Relaxed point defects in Y2W3O12 (P213)

Each is one defect in a periodic cell, named by the atoms that it adds and removes. Nearby atoms may have rearranged, and its site needn't be the most stable one. Unless it was free, the lattice is the bulk crystal's, which may come from another functional.

One interstitial Cu atom (CuO48W12Y8, charge +1), loosely relaxed in r2SCAN:
69
Lattice="11.4833 0 0 0 11.4833 0 0 0 11.4833" pbc="T T T"
O 6.639 1.633 0.027
O 9.204 2.987 0.332
O 10.95 9.134 0.283
O 3.348 5.473 0.417
Cu 8.444 7.141 0.422
W 8.329 1.447 0.542
O 4.098 0.009 0.853
Y 10.512 4.685 0.937
O 2.176 8.38 0.994
Y 4.054 7.272 1.516
W 0.473 8.321 1.508
O 11.446 6.617 1.622
O 8.569 5.823 1.785
O 8.368 0.981 2.259
O 5.706 5.984 2.324
O 4.768 9.198 2.473
W 4.276 10.913 2.526
O 10.922 3.574 2.803
W 7.222 5.325 2.942
O 7.103 3.559 3.01
O 0.292 9.148 3.071
O 5.531 0.39 3.352
O 2.731 11.047 3.401
O 3.041 6.862 3.48
O 0.064 0.975 4.052
Y 7.274 1.528 4.165
W 10.895 2.61 4.312
O 7.444 5.919 4.599
Y 0.986 10.514 4.733
O 9.21 2.476 4.851
W 3.098 7.255 5.217
O 7.948 11.317 5.441
O 2.262 8.803 5.467
O 0.359 3.429 5.574
O 4.8 7.357 5.749
O 6.081 2.362 5.826
O 10.519 10.018 5.793
O 8.044 8.49 6.009
O 2.264 5.98 6.134
W 8.825 10.052 6.333
Y 6.769 6.762 6.638
O 1.587 0.038 6.651
O 3.492 3.2 6.76
W 5.222 3.16 7.163
Y 1.55 4.21 7.282
O 5.834 4.83 7.303
O 8.519 6.128 7.928
O 11.293 5.325 8.142
O 8.759 10.361 8.098
W 1.507 0.538 8.352
O 1.124 2.273 8.41
O 6.267 8.019 8.495
O 5.449 2.249 8.68
W 10.014 6.314 8.866
O 10.493 8.026 8.86
O 3.076 0.257 9.146
O 2.625 4.77 9.2
O 0.224 11.096 9.191
Y 9.983 9.958 9.938
O 5.956 10.467 10.032
W 6.379 8.749 10.103
Y 4.787 0.961 10.421
O 9.744 5.839 10.586
O 8.105 8.55 10.732
W 2.583 4.228 10.889
O 3.475 2.694 11.028
O 9.098 0.163 11.058
O 5.25 7.922 11.19
O 0.878 4.045 11.406

One interstitial Cu atom (CuO48W12Y8, charge +3), loosely relaxed in r2SCAN:
69
Lattice="11.4833 0 0 0 11.4833 0 0 0 11.4833" pbc="T T T"
O 4.316 3.195 0.031
O 3.401 5.945 0.091
O 6.536 1.75 0.213
O 1.34 4.004 0.19
O 11.022 9.322 0.322
O 9.398 2.855 0.679
O 3.936 0.271 0.815
W 8.335 1.442 0.78
Y 10.766 4.697 0.942
O 2.191 8.52 1.138
Cu 5.853 3.198 1.192
Y 4.085 7.529 1.513
W 0.451 8.429 1.549
O 11.463 6.702 1.579
O 6.002 4.806 2.174
O 8.501 0.62 2.348
O 8.865 5.341 2.316
O 7.143 2.79 2.369
O 4.578 9.464 2.482
W 4.04 11.158 2.487
O 11.33 3.5 2.812
O 0.208 9.207 3.124
W 7.587 4.571 3.21
O 5.308 0.611 3.338
O 2.484 11.318 3.334
O 3.513 6.758 3.488
Y 7.211 1.186 4.18
O 8.759 3.168 4.172
W 10.656 2.852 4.297
O 11.053 1.143 4.419
O 7.208 5.521 4.637
Y 0.954 10.532 4.796
W 3.272 7.28 5.188
O 2.36 8.816 5.217
O 8.055 11.174 5.428
O 11.465 3.684 5.62
O 6.163 2.418 5.67
O 4.884 7.467 5.913
O 10.607 9.844 5.865
O 8.121 8.323 6.037
O 2.383 6.006 6.057
W 8.902 9.887 6.349
O 3.484 3.137 6.63
O 1.638 0.002 6.703
Y 6.812 6.678 6.783
W 5.214 3.101 7.041
Y 1.583 4.27 7.208
O 5.762 4.764 7.308
O 8.627 6.012 7.965
O 0.838 2.369 8.139
O 0.019 5.525 8.097
O 8.794 10.286 8.072
W 1.373 0.689 8.324
O 5.442 2.154 8.539
O 6.297 7.919 8.581
W 10.112 6.264 8.919
O 10.432 8.004 9.08
O 2.793 4.391 9.239
O 0.106 11.254 9.167
O 2.879 0.694 9.298
O 5.726 10.515 9.915
Y 9.948 10.006 9.993
W 6.382 8.85 10.097
Y 4.789 0.959 10.317
O 9.982 5.518 10.546
O 8.063 8.954 10.623
W 2.947 4.352 10.996
O 8.915 0.303 11.064
O 5.503 8.003 11.396

One interstitial Cu atom (CuO48W12Y8, charge -1), relaxed in r2SCAN:
69
Lattice="11.4833 0 0 0 11.4833 0 0 0 11.4833" pbc="T T T"
O 0.956 4.105 0.034
O 11.045 9.162 0.231
O 9.275 2.922 0.364
O 3.496 5.467 0.411
W 8.245 1.46 0.511
O 3.753 0.109 0.908
O 2.219 8.217 0.929
Cu 6.657 10.57 0.912
Y 10.486 4.672 1.002
Y 4.208 7.28 1.5
W 0.525 8.304 1.459
O 11.394 6.643 1.65
O 8.292 1.121 2.274
O 8.75 5.308 2.303
O 5.976 6.182 2.323
W 4.286 10.969 2.497
O 4.628 9.207 2.551
O 11.152 3.46 2.772
O 0.438 9.184 3.004
W 7.205 5.221 3.183
O 6.674 3.527 3.271
O 5.497 0.492 3.362
O 3.155 6.737 3.465
O 2.823 11.116 3.525
O 0.02 0.908 4.147
Y 7.245 1.537 4.203
W 10.93 2.586 4.304
O 9.207 2.589 4.749
Y 1.074 10.484 4.74
O 7.394 5.836 4.843
W 3.158 7.18 5.188
O 8.062 11.25 5.3
O 2.283 8.712 5.413
O 0.378 3.411 5.578
O 10.585 9.836 5.644
O 4.837 7.333 5.761
O 6.153 2.247 6.015
O 2.333 5.905 6.119
O 8.048 8.475 6.175
W 8.925 10.022 6.261
O 1.64 11.451 6.694
O 3.477 3.111 6.76
Y 6.745 6.741 6.814
W 5.195 3.103 7.248
Y 1.565 4.18 7.304
O 5.776 4.788 7.376
O 8.516 6.076 8.027
O 9.012 10.549 7.956
O 11.323 5.365 8.076
W 1.511 0.548 8.379
O 1.022 2.266 8.367
O 6.113 7.959 8.561
O 5.355 2.257 8.792
W 10.05 6.298 8.899
O 10.494 8.021 8.893
O 3.055 0.389 9.226
O 2.634 4.719 9.219
O 0.277 11.077 9.237
O 5.632 10.574 9.488
Y 9.949 9.983 9.945
W 6.258 8.987 10.024
O 8.02 8.938 10.367
Y 4.848 0.897 10.585
O 9.898 5.727 10.579
W 2.641 4.233 10.938
O 9.113 0.248 10.993
O 3.487 2.688 11.099
O 5.253 8.12 11.234
O 6.658 1.991 11.367

One interstitial Cu atom (CuO48W12Y8, atomic moments summing to 0.8 μB), loosely relaxed in r2SCAN:
69
Lattice="11.4833 0 0 0 11.4833 0 0 0 11.4833" pbc="T T T"
O 6.615 1.652 0.056
O 11.061 9.16 0.225
O 9.19 2.999 0.362
O 3.366 5.508 0.392
Cu 8.372 7.203 0.532
W 8.309 1.461 0.558
O 4.072 0.007 0.892
Y 10.467 4.748 0.955
O 2.266 8.396 0.981
Y 4.194 7.285 1.476
W 0.558 8.339 1.467
O 0.044 6.635 1.586
O 8.608 5.836 1.849
O 8.37 0.968 2.268
O 5.839 6.054 2.271
O 4.746 9.214 2.56
W 4.267 10.927 2.569
O 10.918 3.565 2.794
O 7.046 3.503 3.014
W 7.26 5.275 3.014
O 0.358 9.174 3.027
O 5.534 0.41 3.369
O 3.093 6.814 3.431
O 2.738 11.097 3.465
O 0.067 0.955 4.027
Y 7.274 1.54 4.169
W 10.903 2.592 4.294
O 7.46 5.86 4.687
Y 0.986 10.494 4.74
O 9.224 2.462 4.857
W 3.114 7.215 5.161
O 2.257 8.758 5.408
O 7.938 11.292 5.42
O 0.383 3.407 5.547
O 4.805 7.339 5.713
O 10.517 10.003 5.775
O 6.09 2.333 5.869
O 8.051 8.468 6.007
O 2.287 5.928 6.075
W 8.821 10.036 6.319
O 1.567 0.003 6.676
Y 6.756 6.748 6.657
O 3.467 3.146 6.755
W 5.195 3.139 7.179
Y 1.543 4.201 7.271
O 5.776 4.817 7.313
O 8.494 6.075 7.931
O 11.293 5.354 8.054
O 8.746 10.363 8.078
W 1.436 0.534 8.369
O 1.036 2.27 8.379
O 6.247 8.035 8.428
O 5.407 2.252 8.711
W 10.007 6.302 8.832
O 10.457 8.025 8.837
O 2.989 0.29 9.209
O 2.597 4.751 9.196
O 0.143 11.096 9.186
W 6.387 8.838 10.016
Y 9.894 9.913 9.971
O 5.893 10.559 10.006
Y 4.752 0.961 10.455
O 9.803 5.78 10.533
O 8.107 8.552 10.733
W 2.569 4.253 10.905
O 9.074 0.189 11.054
O 3.445 2.713 11.069
O 5.409 7.967 11.253
O 0.873 4.087 11.444

One interstitial Cu atom (CuO48W12Y8, charge +2, atomic moments summing to 0.9 μB), loosely relaxed in r2SCAN:
69
Lattice="11.4833 0 0 0 11.4833 0 0 0 11.4833" pbc="T T T"
O 3.988 2.904 0.081
O 1.162 4.034 0.14
O 6.515 1.857 0.208
O 3.444 5.745 0.262
O 11.104 9.314 0.25
O 9.286 2.945 0.46
W 8.301 1.492 0.599
O 4.084 0.073 0.838
Y 10.627 4.743 1.012
O 2.281 8.473 1.076
Cu 5.428 2.967 1.283
O 0.007 6.719 1.545
Y 4.227 7.473 1.517
W 0.543 8.425 1.482
O 6.038 6.178 2.129
O 8.367 0.938 2.271
O 8.756 5.259 2.256
W 4.24 11.048 2.54
O 4.792 9.357 2.59
O 6.517 3.366 2.708
O 11.245 3.464 2.733
W 7.156 5.11 2.977
O 0.307 9.216 3.052
O 5.464 0.63 3.293
O 3.319 6.761 3.443
O 2.692 11.205 3.389
O 11.43 0.979 4.249
Y 7.304 1.447 4.258
W 10.885 2.67 4.281
O 9.107 2.734 4.541
O 7.186 5.515 4.691
Y 1.015 10.509 4.758
W 3.237 7.236 5.164
O 2.369 8.784 5.299
O 8.028 11.218 5.36
O 0.264 3.541 5.568
O 4.9 7.391 5.779
O 10.59 9.896 5.783
O 6.156 2.363 5.889
O 8.121 8.357 5.946
O 2.386 5.97 6.084
W 8.885 9.931 6.27
O 3.493 3.148 6.716
Y 6.826 6.692 6.701
O 1.645 11.463 6.699
W 5.206 3.149 7.181
Y 1.571 4.242 7.226
O 5.76 4.824 7.366
O 8.584 6.052 7.97
O 8.792 10.277 8.01
O 11.44 5.447 8.109
O 0.88 2.322 8.202
W 1.368 0.625 8.329
O 6.252 8.011 8.428
O 5.392 2.272 8.73
W 10.081 6.262 8.913
O 10.474 7.992 9.029
O 0.074 11.193 9.134
O 2.872 0.554 9.308
O 2.759 4.401 9.285
O 5.844 10.603 9.793
W 6.359 8.891 9.969
Y 9.92 9.947 9.959
Y 4.738 0.904 10.343
O 9.918 5.585 10.558
O 8.03 8.855 10.558
O 8.914 0.243 11.006
W 2.814 4.262 11.04
O 5.325 8.109 11.183
